Relaxed structures from a DFT study of Ti on Si's site at the C core of the basal 30° Shockley partial in SiC (P63mc)

They can include metastable forms and reference structures, such as a clean host or a free molecule. Learned potentials proposed many of the starting structures, and made any amorphous part.

The defect in the dipole's cell (C448Si447Ti, charge -2), relaxed in r2SCAN:
896
Lattice="19.1785 -20.1684 -0.681 18.2296 20.1684 0.7312 0 0 12.3107" pbc="T T T"
Si 20.817 -2.199 0.129
C 15.396 -0.33 0.065
Si 11.779 0.263 0.101
C 17.264 -17.957 0.196
Si 20.833 -17.333 0.202
C 20.899 -5.353 0.241
Si 19.105 -4.728 0.225
C 19.056 -2.834 0.152
C 24.433 -2.8 0.184
Si 15.479 -2.216 0.178
Si 26.208 -2.137 0.197
C 15.549 -15.434 0.288
C 20.883 -15.44 0.255
Si 19.112 -14.809 0.264
C 19.139 -12.913 0.293
C 24.498 -12.921 0.321
Si 15.584 -12.286 0.325
Si 20.925 -12.29 0.295
C 15.592 -10.403 0.323
C 20.932 -10.397 0.305
Si 17.368 -9.77 0.302
Si 22.714 -9.763 0.327
C 17.362 -7.879 0.282
C 22.707 -7.86 0.319
Si 15.579 -7.256 0.295
Si 20.918 -7.244 0.284
C 15.561 -5.374 0.264
Si 13.775 -4.744 0.301
Si 24.473 -4.696 0.279
C 13.734 -2.858 0.254
C 13.805 -12.904 0.364
C 10.258 -10.391 0.426
C 26.287 -10.401 0.39
Si 12.036 -9.769 0.373
C 12.034 -7.891 0.352
Si 10.255 -7.27 0.411
Si 26.285 -7.212 0.395
C 10.255 -5.405 0.418
C 26.281 -5.299 0.36
Si 10.234 -2.249 0.445
Si 28.071 -9.769 0.456
C 28.066 -7.854 0.481
Si 8.485 -4.771 0.506
Si 29.894 -4.699 0.546
C 10.229 -0.466 0.505
C 31.671 -5.35 0.599
C 8.483 -2.914 0.569
C 29.938 -2.801 0.606
C 3.215 -2.844 0.671
Si 5.001 -2.213 0.655
Si 31.751 -2.192 0.692
Si 8.645 0.251 0.738
C 5.049 -0.321 0.764
C 31.876 -0.297 0.839
Si 3.316 0.313 0.785
Si 35.416 0.321 0.842
Si 30.14 0.345 0.912
C 3.417 2.206 0.883
C 8.817 2.15 1.027
C 30.2 2.242 1.027
Si 7.044 2.794 0.958
Si 33.737 2.846 0.964
C 7.08 4.698 1.01
Si 5.301 5.34 0.974
Si 7.112 7.859 1.048
Si 28.479 2.972 1.143
Si 10.7 5.303 1.139
Si 32.016 5.376 1.07
C 10.693 7.223 1.136
C 28.49 4.827 1.164
Si 26.71 5.422 1.241
C 26.708 7.297 1.232
Si 12.474 7.854 1.212
Si 28.488 7.908 1.172
C 12.466 9.758 1.22
Si 24.927 10.404 1.227
C 24.929 12.281 1.221
C 25 2.252 1.315
Si 12.52 2.775 1.35
C 12.501 4.687 1.265
C 23.184 4.753 1.322
Si 16.076 5.347 1.327
Si 21.405 5.373 1.342
C 16.054 7.247 1.285
C 21.385 7.265 1.31
Si 17.827 7.875 1.305
Si 23.154 7.898 1.285
C 17.818 9.765 1.294
C 23.15 9.776 1.267
Si 14.249 10.39 1.264
Si 19.596 10.399 1.294
C 14.253 12.292 1.285
C 19.602 12.292 1.302
Si 12.472 12.923 1.251
Si 17.827 12.915 1.311
Si 23.16 12.913 1.271
C 17.85 14.804 1.343
C 23.173 14.792 1.303
Si 16.08 15.438 1.342
Si 21.412 15.434 1.34
Si 25.074 0.353 1.436
C 14.352 2.188 1.421
C 19.712 2.216 1.425
Si 17.919 2.835 1.423
Si 23.225 2.865 1.371
C 17.869 4.726 1.357
C 16.127 17.334 1.404
Si 17.919 17.964 1.421
C 23.346 -0.297 1.524
Si 19.808 0.32 1.529
C 17.992 19.859 1.501
C 18.064 -0.321 1.564
Si 14.48 0.288 1.597
C 19.923 -17.958 1.727
Si 18.163 -17.328 1.744
C 16.397 -2.847 1.718
C 21.733 -2.823 1.691
Si 18.148 -2.209 1.677
Si 23.501 -2.182 1.687
C 12.75 -0.359 1.689
C 18.211 -15.438 1.797
Si 16.445 -14.805 1.826
Si 21.79 -14.814 1.804
C 21.816 -12.914 1.833
Si 18.251 -12.289 1.836
C 18.26 -10.402 1.84
Si 20.039 -9.768 1.84
C 14.7 -7.887 1.844
C 20.032 -7.872 1.825
Si 18.247 -7.252 1.814
C 18.228 -5.365 1.776
C 23.583 -5.334 1.82
Si 16.439 -4.737 1.785
Si 21.783 -4.718 1.773
C 27.206 -2.721 1.817
Si 12.84 -2.234 1.802
C 16.469 -12.913 1.855
Si 12.923 -12.273 1.913
Si 23.606 -12.295 1.857
C 12.928 -10.399 1.904
C 23.609 -10.395 1.873
Si 14.704 -9.772 1.866
Si 25.394 -9.761 1.919
C 25.388 -7.847 1.924
Si 12.919 -7.268 1.879
Si 23.598 -7.231 1.863
C 12.909 -5.397 1.861
Si 11.13 -4.772 1.95
Si 27.191 -4.655 1.906
Si 9.365 -9.77 1.972
C 9.363 -7.899 1.956
Si 7.589 -7.272 2.022
Si 28.965 -7.224 2.037
C 7.594 -5.406 2.048
C 11.106 -2.9 1.979
C 28.975 -5.317 2.054
Si 5.838 -4.745 2.109
Si 7.648 -2.237 2.132
Si 29.05 -2.159 2.146
Si 32.58 -4.723 2.163
C 5.86 -2.857 2.174
C 32.628 -2.825 2.23
Si 2.345 -2.207 2.221
Si 34.428 -2.201 2.269
C 2.403 -0.312 2.303
C 7.724 -0.349 2.274
Si 0.659 0.319 2.322
Si 5.981 0.29 2.313
Si 27.635 0.551 2.348
C 34.513 -0.306 2.369
Si 32.758 0.33 2.405
Si 4.336 2.822 2.443
C 29.272 -0.293 2.457
C 6.104 2.185 2.464
C 32.841 2.22 2.498
C 4.386 4.719 2.497
Si 9.771 2.721 2.628
Si 31.09 2.862 2.568
C 9.792 4.652 2.642
C 31.123 4.75 2.615
Si 8.001 5.307 2.571
C 8.008 7.225 2.593
C 27.62 2.369 2.706
Si 29.369 5.42 2.695
C 29.376 7.295 2.703
Si 9.794 7.849 2.662
C 9.787 9.759 2.686
Si 11.569 10.392 2.75
Si 25.852 2.919 2.825
C 25.828 4.791 2.798
Si 13.395 5.324 2.801
Si 24.054 5.398 2.845
C 13.378 7.233 2.765
C 24.043 7.281 2.821
Si 15.154 7.864 2.813
Si 20.494 7.885 2.846
Si 25.818 7.906 2.777
C 15.144 9.76 2.809
C 20.486 9.77 2.831
C 25.815 9.777 2.758
Si 16.925 10.394 2.831
Si 22.262 10.404 2.81
C 11.569 12.302 2.775
C 16.931 12.291 2.845
C 22.266 12.29 2.812
Si 15.152 12.915 2.833
Si 20.496 12.916 2.841
C 11.605 2.13 2.888
C 22.361 2.23 2.929
Si 15.241 2.819 2.945
Si 20.58 2.847 2.95
C 15.196 4.714 2.868
C 20.53 4.736 2.892
Si 18.746 5.36 2.888
C 18.723 7.256 2.85
C 15.176 14.808 2.865
C 20.514 14.801 2.873
Si 18.748 15.436 2.891
C 18.788 17.33 2.95
C 26.055 -0.247 2.991
Si 22.449 0.335 3.043
C 17.049 2.207 2.973
C 15.438 -0.335 3.129
C 20.707 -0.311 3.087
Si 17.166 0.31 3.087
C 19.057 -2.835 3.231
Si 20.816 -2.199 3.208
Si 11.772 0.228 3.231
C 17.263 -17.956 3.273
Si 20.831 -17.333 3.28
C 20.882 -15.44 3.333
Si 19.112 -14.809 3.342
C 15.572 -5.381 3.341
C 20.899 -5.354 3.319
Si 19.106 -4.729 3.303
C 13.765 -2.877 3.324
C 24.449 -2.787 3.261
Si 15.501 -2.222 3.251
Si 26.236 -2.117 3.281
C 15.55 -15.434 3.365
C 13.805 -12.905 3.441
C 19.139 -12.913 3.371
C 24.499 -12.923 3.398
Si 15.584 -12.288 3.402
Si 20.925 -12.29 3.373
C 15.594 -10.407 3.399
C 20.932 -10.398 3.383
Si 17.37 -9.772 3.379
Si 22.714 -9.764 3.405
C 12.035 -7.899 3.429
C 17.366 -7.882 3.359
C 22.706 -7.862 3.397
Si 15.585 -7.262 3.373
Si 20.919 -7.245 3.362
C 26.283 -5.299 3.437
Si 13.789 -4.76 3.376
Si 24.479 -4.69 3.356
C 10.256 -10.393 3.503
C 26.288 -10.402 3.468
Si 12.037 -9.775 3.45
Si 28.071 -9.768 3.534
Si 10.251 -7.291 3.484
Si 26.285 -7.212 3.472
C 10.247 -5.433 3.491
C 28.066 -7.853 3.558
Si 8.478 -4.788 3.582
Si 29.893 -4.7 3.629
C 8.473 -2.921 3.645
Si 10.238 -2.325 3.581
C 31.671 -5.35 3.678
C 3.208 -2.845 3.745
C 29.934 -2.803 3.696
Si 4.991 -2.217 3.729
Si 31.746 -2.187 3.777
C 5.042 -0.325 3.82
C 31.856 -0.293 3.936
Si 3.307 0.312 3.851
Si 8.579 0.251 3.854
Si 35.415 0.322 3.919
Si 30.1 0.353 4.007
C 3.415 2.204 3.961
Si 7.034 2.794 4.039
Si 33.737 2.847 4.041
C 10.214 -0.518 4.146
C 8.811 2.136 4.106
C 30.203 2.24 4.111
C 7.08 4.695 4.088
Si 5.3 5.339 4.052
Si 32.017 5.375 4.148
Si 7.113 7.857 4.126
Si 28.474 2.929 4.23
C 28.485 4.803 4.245
Si 10.699 5.289 4.207
C 10.692 7.213 4.209
Si 28.486 7.908 4.25
C 12.505 4.685 4.33
Si 26.711 5.416 4.319
C 26.709 7.293 4.309
Si 12.473 7.85 4.287
C 12.465 9.755 4.297
C 23.149 9.775 4.343
Si 14.248 10.389 4.342
Si 24.926 10.401 4.305
C 24.927 12.278 4.299
Si 12.472 12.922 4.329
Si 23.159 12.911 4.346
C 25 2.262 4.39
Si 12.534 2.78 4.414
Si 23.225 2.866 4.446
C 17.87 4.727 4.435
C 23.183 4.753 4.399
Si 16.078 5.347 4.404
Si 21.404 5.373 4.419
C 16.055 7.247 4.363
C 21.384 7.264 4.387
Si 17.828 7.875 4.383
Si 23.153 7.897 4.362
C 17.818 9.765 4.372
Si 19.597 10.399 4.371
C 14.252 12.292 4.362
C 19.602 12.291 4.379
Si 17.827 12.915 4.388
C 17.849 14.804 4.42
C 23.17 14.79 4.377
Si 16.08 15.438 4.419
Si 21.409 15.433 4.416
Si 25.113 0.37 4.498
C 14.365 2.189 4.488
C 19.714 2.216 4.504
Si 17.922 2.835 4.501
C 16.126 17.333 4.48
Si 17.917 17.964 4.498
C 18.067 -0.321 4.648
C 23.366 -0.288 4.586
Si 14.539 0.29 4.642
Si 19.809 0.32 4.61
C 17.988 19.859 4.578
C 12.848 -0.372 4.71
C 19.923 -17.958 4.805
Si 18.163 -17.329 4.822
C 16.402 -2.848 4.8
C 21.737 -2.82 4.767
Si 18.152 -2.209 4.757
Si 23.506 -2.174 4.76
C 18.211 -15.439 4.876
Si 16.444 -14.805 4.905
Si 21.79 -14.814 4.883
C 16.469 -12.913 4.934
C 21.816 -12.914 4.911
Si 18.251 -12.29 4.915
Si 23.608 -12.297 4.935
C 18.26 -10.403 4.918
Si 14.708 -9.778 4.943
Si 20.039 -9.769 4.918
C 14.709 -7.898 4.921
C 20.032 -7.873 4.903
Si 18.248 -7.253 4.893
Si 23.598 -7.231 4.939
C 12.933 -5.428 4.936
C 18.229 -5.366 4.855
C 23.584 -5.335 4.894
Si 16.442 -4.739 4.864
Si 21.784 -4.716 4.851
C 27.197 -2.731 4.898
Si 12.877 -2.265 4.862
Si 12.924 -12.274 4.991
C 12.93 -10.401 4.982
C 23.61 -10.397 4.952
Si 25.394 -9.762 4.996
C 9.362 -7.904 5.037
C 25.388 -7.847 5.001
Si 12.931 -7.288 4.956
Si 11.155 -4.842 5.01
Si 27.188 -4.658 4.984
C 11.173 -3.018 5.008
Si 9.364 -9.774 5.051
Si 7.588 -7.278 5.1
Si 28.965 -7.226 5.115
C 7.589 -5.412 5.123
C 28.973 -5.321 5.132
Si 5.83 -4.754 5.186
Si 32.582 -4.724 5.24
C 5.839 -2.871 5.248
Si 7.609 -2.249 5.2
Si 29.021 -2.148 5.225
C 32.633 -2.828 5.306
Si 2.343 -2.208 5.298
Si 34.43 -2.201 5.347
C 7.61 -0.361 5.299
C 2.403 -0.313 5.376
C 34.52 -0.306 5.445
Si 0.657 0.318 5.399
Si 5.923 0.292 5.385
C 29.16 -0.262 5.518
Si 32.77 0.331 5.474
C 6.096 2.184 5.543
Si 4.333 2.825 5.523
C 32.845 2.221 5.576
Si 31.094 2.864 5.642
C 4.386 4.719 5.575
Si 8.006 5.301 5.649
Si 9.799 2.718 5.707
C 9.799 4.646 5.715
C 31.125 4.751 5.693
C 8.009 7.221 5.671
Si 9.795 7.847 5.737
C 27.591 2.373 5.779
Si 29.37 5.422 5.764
C 13.377 7.232 5.84
C 29.376 7.296 5.778
C 9.787 9.757 5.762
C 25.814 9.775 5.836
Si 11.569 10.391 5.827
C 10.25 -0.53 5.901
Si 25.837 2.929 5.9
C 15.196 4.715 5.944
C 25.822 4.797 5.878
Si 13.395 5.324 5.877
Si 24.05 5.401 5.923
C 18.722 7.255 5.929
C 24.041 7.283 5.899
Si 15.154 7.864 5.89
Si 20.494 7.884 5.924
Si 25.817 7.904 5.854
C 15.144 9.76 5.887
C 20.486 9.77 5.909
Si 16.925 10.393 5.909
Si 22.262 10.403 5.888
C 11.569 12.301 5.853
C 16.931 12.291 5.923
C 22.266 12.289 5.889
Si 15.153 12.914 5.911
Si 20.495 12.915 5.919
C 15.177 14.807 5.943
C 25.949 -0.284 6.047
C 11.647 2.15 5.951
C 17.049 2.207 6.05
C 22.364 2.23 6.007
Si 15.243 2.82 6.02
Si 20.581 2.847 6.029
C 20.531 4.736 5.971
Si 18.746 5.36 5.967
C 20.513 14.8 5.95
Si 18.747 15.436 5.969
C 18.786 17.329 6.027
Si 22.46 0.336 6.114
Si 27.589 0.555 6.143
C 15.432 -0.333 6.211
C 20.715 -0.311 6.166
Si 11.884 0.251 6.172
Si 17.163 0.31 6.17
C 19.058 -2.834 6.311
C 24.433 -2.8 6.34
Si 15.502 -2.22 6.331
Si 20.819 -2.199 6.287
C 17.264 -17.957 6.352
Si 20.832 -17.333 6.359
C 15.549 -15.434 6.444
C 20.883 -15.441 6.411
Si 19.112 -14.809 6.42
C 19.139 -12.913 6.449
C 17.366 -7.882 6.438
Si 20.919 -7.244 6.44
C 15.571 -5.38 6.42
C 20.9 -5.354 6.397
Si 19.106 -4.728 6.382
Si 24.473 -4.696 6.434
C 13.763 -2.874 6.406
Si 26.208 -2.137 6.353
C 13.804 -12.905 6.52
C 24.502 -12.929 6.476
Si 15.584 -12.288 6.481
Si 20.926 -12.291 6.451
C 15.594 -10.407 6.48
C 20.932 -10.398 6.461
C 26.288 -10.403 6.545
Si 12.038 -9.776 6.529
Si 17.37 -9.772 6.458
Si 22.715 -9.764 6.483
C 12.036 -7.901 6.508
C 22.707 -7.861 6.475
Si 15.585 -7.262 6.451
C 26.281 -5.299 6.516
Si 13.788 -4.76 6.455
Si 10.265 -2.333 6.49
C 10.257 -10.394 6.583
Si 28.071 -9.77 6.611
C 28.066 -7.854 6.636
Si 10.252 -7.294 6.566
Si 26.285 -7.212 6.55
C 10.251 -5.439 6.564
Si 8.486 -4.79 6.648
Si 29.894 -4.699 6.701
C 8.494 -2.924 6.684
C 31.672 -5.35 6.755
C 3.204 -2.849 6.822
C 29.938 -2.801 6.761
Si 4.985 -2.221 6.809
Si 31.751 -2.192 6.848
Si 8.663 0.201 6.779
C 5.019 -0.329 6.898
Si 3.299 0.312 6.933
C 31.876 -0.297 6.995
Si 35.415 0.321 6.999
C 3.416 2.204 7.04
Si 30.14 0.344 7.068
Si 7.059 2.768 7.114
Si 33.737 2.846 7.12
Si 5.308 5.33 7.13
C 8.852 2.094 7.176
C 30.2 2.242 7.183
C 7.093 4.679 7.164
Si 32.016 5.375 7.226
Si 7.114 7.856 7.203
Si 28.479 2.972 7.298
C 28.49 4.827 7.319
Si 10.703 5.297 7.283
C 10.693 7.218 7.283
Si 28.487 7.906 7.328
C 12.508 4.694 7.408
Si 26.709 5.421 7.396
C 16.053 7.246 7.441
C 26.708 7.296 7.388
Si 12.474 7.851 7.364
Si 23.153 7.898 7.44
C 12.466 9.756 7.374
C 17.818 9.765 7.45
C 23.149 9.775 7.422
Si 14.249 10.389 7.42
Si 19.596 10.399 7.449
Si 24.927 10.401 7.384
C 14.253 12.292 7.44
C 24.928 12.278 7.379
Si 12.472 12.922 7.407
Si 23.158 12.908 7.425
C 25 2.252 7.471
Si 12.541 2.792 7.495
Si 23.224 2.865 7.527
C 17.868 4.726 7.513
C 23.183 4.753 7.478
Si 16.075 5.347 7.483
Si 21.404 5.373 7.498
C 21.384 7.264 7.466
Si 17.827 7.875 7.461
C 19.602 12.291 7.457
Si 17.827 12.915 7.466
C 17.849 14.804 7.498
C 23.168 14.785 7.455
Si 16.08 15.438 7.498
Si 21.407 15.431 7.494
Si 25.074 0.353 7.593
C 14.364 2.193 7.564
C 19.711 2.216 7.582
Si 17.919 2.835 7.58
C 16.126 17.333 7.56
Si 17.917 17.964 7.578
C 18.062 -0.32 7.728
C 23.346 -0.297 7.682
Si 14.497 0.295 7.714
Si 19.807 0.32 7.689
C 17.99 19.859 7.659
C 21.733 -2.823 7.849
Si 18.148 -2.208 7.837
Si 23.502 -2.181 7.844
C 12.768 -0.352 7.761
C 19.925 -17.959 7.883
Si 18.165 -17.329 7.9
C 18.227 -5.365 7.933
Si 16.439 -4.736 7.943
Si 21.783 -4.718 7.93
C 16.396 -2.844 7.881
Si 12.842 -2.239 7.929
C 18.212 -15.439 7.953
Si 16.445 -14.805 7.982
Si 21.794 -14.818 7.959
C 16.47 -12.913 8.012
C 21.818 -12.916 7.988
Si 18.251 -12.29 7.993
Si 23.608 -12.297 8.012
C 18.26 -10.402 7.997
C 23.61 -10.396 8.028
Si 14.704 -9.772 8.022
Si 20.039 -9.768 7.996
C 14.702 -7.889 7.999
C 20.031 -7.872 7.981
Si 12.921 -7.271 8.034
Si 18.247 -7.251 7.971
Si 23.598 -7.231 8.018
C 12.914 -5.401 8.012
C 23.583 -5.334 7.975
C 11.117 -2.922 8.046
C 27.207 -2.721 7.973
Si 12.923 -12.273 8.07
C 12.928 -10.399 8.062
Si 9.365 -9.77 8.131
Si 25.394 -9.762 8.073
C 9.363 -7.898 8.118
C 25.388 -7.847 8.078
Si 11.134 -4.786 8.073
Si 27.191 -4.655 8.061
Si 7.591 -7.27 8.178
Si 28.965 -7.225 8.192
C 7.595 -5.401 8.2
C 28.975 -5.317 8.209
Si 7.633 -2.265 8.245
C 7.66 -0.431 8.221
Si 5.832 -4.755 8.261
Si 32.58 -4.723 8.318
C 5.848 -2.878 8.317
Si 29.05 -2.16 8.301
C 32.628 -2.825 8.386
Si 2.346 -2.209 8.378
Si 34.428 -2.201 8.426
Si 5.986 0.271 8.427
C 2.407 -0.314 8.46
C 34.513 -0.306 8.526
Si 0.662 0.318 8.48
Si 27.635 0.551 8.504
C 29.272 -0.293 8.612
Si 32.758 0.33 8.561
C 6.125 2.169 8.62
Si 4.35 2.814 8.599
C 32.841 2.22 8.654
Si 31.09 2.862 8.724
C 4.393 4.713 8.652
Si 8.008 5.302 8.727
C 8.009 7.223 8.748
Si 9.814 2.728 8.799
C 9.803 4.661 8.786
C 31.123 4.75 8.771
Si 9.795 7.847 8.815
C 9.787 9.757 8.839
C 27.62 2.369 8.862
Si 29.369 5.42 8.851
C 13.376 7.234 8.919
C 29.376 7.295 8.859
Si 25.818 7.906 8.933
C 25.816 9.777 8.915
Si 11.569 10.391 8.905
C 11.569 12.301 8.931
C 11.654 2.167 9.028
Si 25.852 2.919 8.981
C 15.193 4.714 9.023
C 20.529 4.736 9.049
C 25.828 4.791 8.954
Si 13.392 5.326 8.959
Si 18.744 5.36 9.045
Si 24.054 5.398 9
C 18.722 7.255 9.006
C 24.043 7.282 8.977
Si 15.153 7.864 8.968
Si 20.493 7.884 9.002
C 15.144 9.76 8.965
C 20.486 9.77 8.987
Si 16.925 10.394 8.986
Si 22.262 10.404 8.966
C 16.931 12.291 9
C 22.266 12.289 8.968
Si 15.152 12.915 8.989
Si 20.496 12.915 8.997
C 15.176 14.808 9.021
C 20.514 14.8 9.029
Si 18.749 15.436 9.047
C 26.056 -0.247 9.146
C 17.043 2.207 9.129
C 22.359 2.23 9.085
Si 15.237 2.82 9.103
Si 20.578 2.847 9.107
C 18.789 17.329 9.106
C 20.704 -0.311 9.246
Si 17.142 0.31 9.246
Si 22.447 0.335 9.201
C 15.396 -0.328 9.287
Si 11.845 0.266 9.281
C 17.264 -17.957 9.429
Si 20.837 -17.336 9.434
C 19.054 -2.834 9.39
C 24.45 -2.787 9.416
Si 15.48 -2.216 9.408
Si 20.815 -2.199 9.366
Si 26.236 -2.118 9.436
C 10.289 -0.526 9.405
C 15.55 -15.434 9.52
C 20.885 -15.443 9.488
Si 19.114 -14.81 9.497
C 19.14 -12.914 9.526
Si 20.926 -12.291 9.528
C 20.932 -10.398 9.538
Si 17.368 -9.77 9.535
C 17.362 -7.878 9.515
Si 15.58 -7.255 9.528
Si 20.918 -7.244 9.518
C 15.561 -5.373 9.497
C 20.898 -5.354 9.475
Si 13.775 -4.744 9.533
Si 19.104 -4.728 9.461
Si 24.48 -4.69 9.511
C 13.734 -2.856 9.48
C 13.806 -12.904 9.598
C 24.498 -12.922 9.554
Si 15.584 -12.286 9.558
C 15.592 -10.404 9.557
C 26.288 -10.401 9.622
Si 12.036 -9.768 9.607
Si 22.714 -9.764 9.56
C 12.033 -7.89 9.585
C 22.706 -7.862 9.553
Si 10.254 -7.269 9.641
Si 26.285 -7.212 9.627
C 10.252 -5.402 9.641
C 26.283 -5.299 9.592
Si 10.245 -2.29 9.622
C 10.257 -10.39 9.661
Si 28.071 -9.769 9.688
C 28.067 -7.854 9.713
Si 8.479 -4.764 9.735
C 31.671 -5.35 9.833
Si 29.893 -4.7 9.784
C 8.471 -2.893 9.784
C 3.216 -2.846 9.9
C 29.934 -2.803 9.851
Si 5.006 -2.223 9.883
Si 31.746 -2.187 9.933
Ti 8.677 0.228 9.921
C 5.072 -0.331 9.968
Si 3.329 0.307 10.005
C 31.856 -0.293 10.091
Si 35.418 0.321 10.076
C 3.423 2.201 10.115
Si 30.1 0.353 10.163
Si 7.064 2.794 10.204
Si 33.737 2.846 10.197
C 7.081 4.701 10.243
Si 5.304 5.34 10.208
C 8.867 2.25 10.3
C 30.203 2.24 10.267
Si 32.017 5.376 10.304
Si 7.112 7.858 10.281
Si 28.474 2.929 10.385
C 28.485 4.803 10.401
Si 10.699 5.297 10.368
C 10.691 7.219 10.364
Si 12.473 7.851 10.444
Si 28.487 7.91 10.406
C 25 2.262 10.545
C 12.504 4.694 10.492
Si 26.712 5.417 10.474
C 16.052 7.246 10.519
C 21.385 7.265 10.543
C 26.71 7.295 10.465
Si 17.826 7.875 10.539
Si 23.154 7.899 10.517
C 12.465 9.756 10.453
C 17.818 9.765 10.527
C 23.15 9.776 10.5
Si 14.248 10.389 10.497
Si 19.596 10.399 10.527
Si 24.928 10.404 10.461
C 14.252 12.292 10.518
C 19.602 12.291 10.535
C 24.929 12.282 10.456
Si 12.472 12.922 10.484
Si 17.828 12.915 10.544
Si 23.16 12.911 10.504
C 23.172 14.787 10.535
C 14.357 2.195 10.649
Si 12.532 2.79 10.582
Si 23.225 2.866 10.601
C 17.866 4.725 10.591
C 23.183 4.754 10.554
Si 16.073 5.346 10.562
Si 21.404 5.374 10.575
C 17.85 14.804 10.576
Si 16.08 15.438 10.575
Si 21.412 15.433 10.572
C 16.128 17.333 10.636
C 23.366 -0.289 10.741
Si 25.113 0.37 10.653
C 19.708 2.216 10.66
Si 17.915 2.834 10.659
Si 17.92 17.964 10.655
C 17.993 19.859 10.736
C 18.049 -0.32 10.804
Si 14.477 0.296 10.817
Si 19.798 0.319 10.766
C 21.737 -2.82 10.922
Si 18.14 -2.208 10.913
Si 23.506 -2.174 10.916
C 12.755 -0.339 10.888
C 19.927 -17.96 10.959
Si 18.165 -17.33 10.977
C 18.212 -15.44 11.03
Si 21.791 -14.814 11.037
Si 18.245 -7.25 11.048
C 18.223 -5.363 11.01
C 23.584 -5.335 11.049
Si 16.433 -4.733 11.02
Si 21.784 -4.716 11.006
C 16.385 -2.842 10.956
Si 12.827 -2.223 11.023
Si 16.445 -14.805 11.06
C 16.469 -12.913 11.089
C 21.816 -12.913 11.066
Si 12.924 -12.271 11.146
Si 18.251 -12.289 11.07
Si 23.606 -12.294 11.09
C 12.928 -10.396 11.138
C 18.259 -10.401 11.074
C 23.609 -10.394 11.106
Si 14.704 -9.77 11.099
Si 20.038 -9.768 11.073
C 14.699 -7.885 11.077
C 20.03 -7.871 11.058
Si 12.919 -7.264 11.112
Si 23.598 -7.231 11.094
C 12.909 -5.394 11.092
Si 27.188 -4.658 11.139
C 27.198 -2.731 11.054
Si 9.367 -9.764 11.207
Si 25.394 -9.761 11.151
C 9.366 -7.888 11.193
C 25.389 -7.846 11.156
Si 11.132 -4.766 11.17
C 11.108 -2.91 11.173
Si 7.591 -7.266 11.255
Si 28.965 -7.226 11.27
C 7.596 -5.398 11.281
C 28.973 -5.321 11.288
Si 5.836 -4.747 11.342
Si 32.582 -4.724 11.395
C 5.852 -2.869 11.405
Si 7.631 -2.232 11.384
Si 29.021 -2.148 11.38
C 32.633 -2.828 11.461
Si 2.353 -2.208 11.455
Si 34.431 -2.201 11.502
C 2.422 -0.313 11.534
Si 5.961 0.288 11.546
C 7.628 -0.394 11.584
C 34.521 -0.306 11.6
Si 0.669 0.317 11.555
Si 32.771 0.331 11.629
C 29.16 -0.262 11.673
C 6.104 2.187 11.697
C 32.845 2.221 11.731
Si 4.341 2.824 11.675
C 4.386 4.721 11.73
Si 31.095 2.864 11.797
C 31.125 4.751 11.848
Si 8.006 5.312 11.807
C 8.007 7.229 11.827
C 27.591 2.373 11.934
Si 9.794 2.753 11.88
C 9.803 4.68 11.889
Si 29.371 5.423 11.919
C 29.377 7.297 11.933
Si 9.794 7.848 11.895
C 9.787 9.759 11.918
C 25.822 4.798 12.033
Si 13.39 5.324 12.04
C 13.375 7.232 12
Si 15.152 7.864 12.046
Si 25.818 7.908 12.009
C 15.144 9.76 12.042
C 25.817 9.78 11.991
Si 11.57 10.392 11.983
Si 22.263 10.404 12.044
C 11.569 12.302 12.008
C 22.267 12.29 12.046
C 11.628 2.168 12.116
Si 25.837 2.93 12.055
C 15.191 4.714 12.104
C 20.53 4.736 12.125
Si 18.745 5.36 12.122
Si 24.051 5.402 12.078
C 18.722 7.255 12.084
C 24.043 7.285 12.054
Si 20.494 7.885 12.08
C 20.486 9.77 12.064
Si 16.925 10.393 12.064
C 16.931 12.291 12.078
Si 15.153 12.915 12.066
Si 20.496 12.917 12.075
C 15.177 14.807 12.098
C 20.515 14.801 12.107
Si 18.75 15.437 12.125
C 25.949 -0.285 12.202
C 17.041 2.207 12.209
C 22.363 2.23 12.161
Si 15.233 2.818 12.184
Si 20.58 2.847 12.183
C 18.792 17.331 12.183
C 20.713 -0.311 12.317
Si 17.14 0.309 12.328
Si 22.459 0.335 12.267
Si 27.589 0.555 12.298
